Relaxed structures: RbClF

In RbClF, every Cl atom was replaced by Br or I. Each began in the structure of RbClF, and the atoms and the lattice relaxed within its symmetry.

RbClF (I4/mmm), relaxed in HSE06 (our DFT code):
{"group": "I4/mmm", "cell": {"a": 4.022, "c": 19.081}, "sites": [["Cl", "4e", 0, 0, 0.4466], ["F", "4e", 0, 0, 0.3171], ["Rb", "4e", 0, 0, 0.1713]]}

RbClF (I4/mmm), relaxed in PBEsol (our DFT code):
{"group": "I4/mmm", "cell": {"a": 3.977, "c": 18.429}, "sites": [["Cl", "4e", 0, 0, 0.4429], ["F", "4e", 0, 0, 0.3155], ["Rb", "4e", 0, 0, 0.1667]]}

RbClF (I4/mmm), relaxed in TM (VASP):
{"group": "I4/mmm", "cell": {"a": 3.937, "c": 18.545}, "sites": [["Cl", "4e", 0, 0, 0.4434], ["F", "4e", 0, 0, 0.3145], ["Rb", "4e", 0, 0, 0.1664]]}

RbClF (I4/mmm), relaxed in LDA (CP2K):
{"group": "I4/mmm", "cell": {"a": 3.871, "c": 18.085}, "sites": [["Cl", "4e", 0, 0, 0.442], ["F", "4e", 0, 0, 0.3146], ["Rb", "4e", 0, 0, 0.166]]}

RbBrF (I4/mmm), relaxed in TM (VASP):
{"group": "I4/mmm", "cell": {"a": 3.992, "c": 19.497}, "sites": [["Br", "4e", 0, 0, 0.4388], ["F", "4e", 0, 0, 0.3122], ["Rb", "4e", 0, 0, 0.1713]]}

RbBrF (I4/mmm), relaxed in LDA (CP2K):
{"group": "I4/mmm", "cell": {"a": 3.922, "c": 19.163}, "sites": [["Br", "4e", 0, 0, 0.4373], ["F", "4e", 0, 0, 0.312], ["Rb", "4e", 0, 0, 0.1718]]}

RbIF (I4/mmm), relaxed in HSE06 (our DFT code):
{"group": "I4/mmm", "cell": {"a": 4.227, "c": 21.009}, "sites": [["F", "4e", 0, 0, 0.3101], ["I", "4e", 0, 0, 0.4354], ["Rb", "4e", 0, 0, 0.1797]]}

RbIF (I4/mmm), relaxed in PBEsol (our DFT code):
{"group": "I4/mmm", "cell": {"a": 4.155, "c": 20.629}, "sites": [["F", "4e", 0, 0, 0.3093], ["I", "4e", 0, 0, 0.4334], ["Rb", "4e", 0, 0, 0.1777]]}

RbIF (I4/mmm), relaxed in TM (VASP):
{"group": "I4/mmm", "cell": {"a": 4.116, "c": 20.796}, "sites": [["F", "4e", 0, 0, 0.3093], ["I", "4e", 0, 0, 0.4342], ["Rb", "4e", 0, 0, 0.1779]]}

RbIF (I4/mmm), relaxed in LDA (CP2K):
{"group": "I4/mmm", "cell": {"a": 4.042, "c": 20.553}, "sites": [["F", "4e", 0, 0, 0.3086], ["I", "4e", 0, 0, 0.4327], ["Rb", "4e", 0, 0, 0.1787]]}

RbBrF (I4/mmm), held on the lattice of RbClF, relaxed in HSE06 (our DFT code):
{"group": "I4/mmm", "cell": {"a": 4.022, "c": 19.079}, "sites": [["Br", "4e", 0, 0, 0.4389], ["F", "4e", 0, 0, 0.3118], ["Rb", "4e", 0, 0, 0.1718]]}

RbBrF (I4/mmm), held on the lattice of RbClF, relaxed in PBEsol (our DFT code):
{"group": "I4/mmm", "cell": {"a": 3.977, "c": 18.429}, "sites": [["Br", "4e", 0, 0, 0.4358], ["F", "4e", 0, 0, 0.309], ["Rb", "4e", 0, 0, 0.1681]]}

RbBrF (I4/mmm), held on the lattice of RbClF, relaxed in r2SCAN (our DFT code):
{"group": "I4/mmm", "cell": {"a": 3.981, "c": 18.717}, "sites": [["Br", "4e", 0, 0, 0.437], ["F", "4e", 0, 0, 0.3096], ["Rb", "4e", 0, 0, 0.1695]]}

RbBrF (I4/mmm), held on the lattice of RbClF, relaxed in TM (VASP):
{"group": "I4/mmm", "cell": {"a": 3.937, "c": 18.548}, "sites": [["Br", "4e", 0, 0, 0.4364], ["F", "4e", 0, 0, 0.3087], ["Rb", "4e", 0, 0, 0.1682]]}

RbBrF (I4/mmm), held on the lattice of RbClF, relaxed in LDA (CP2K):
{"group": "I4/mmm", "cell": {"a": 3.871, "c": 18.085}, "sites": [["Br", "4e", 0, 0, 0.4346], ["F", "4e", 0, 0, 0.3076], ["Rb", "4e", 0, 0, 0.1677]]}
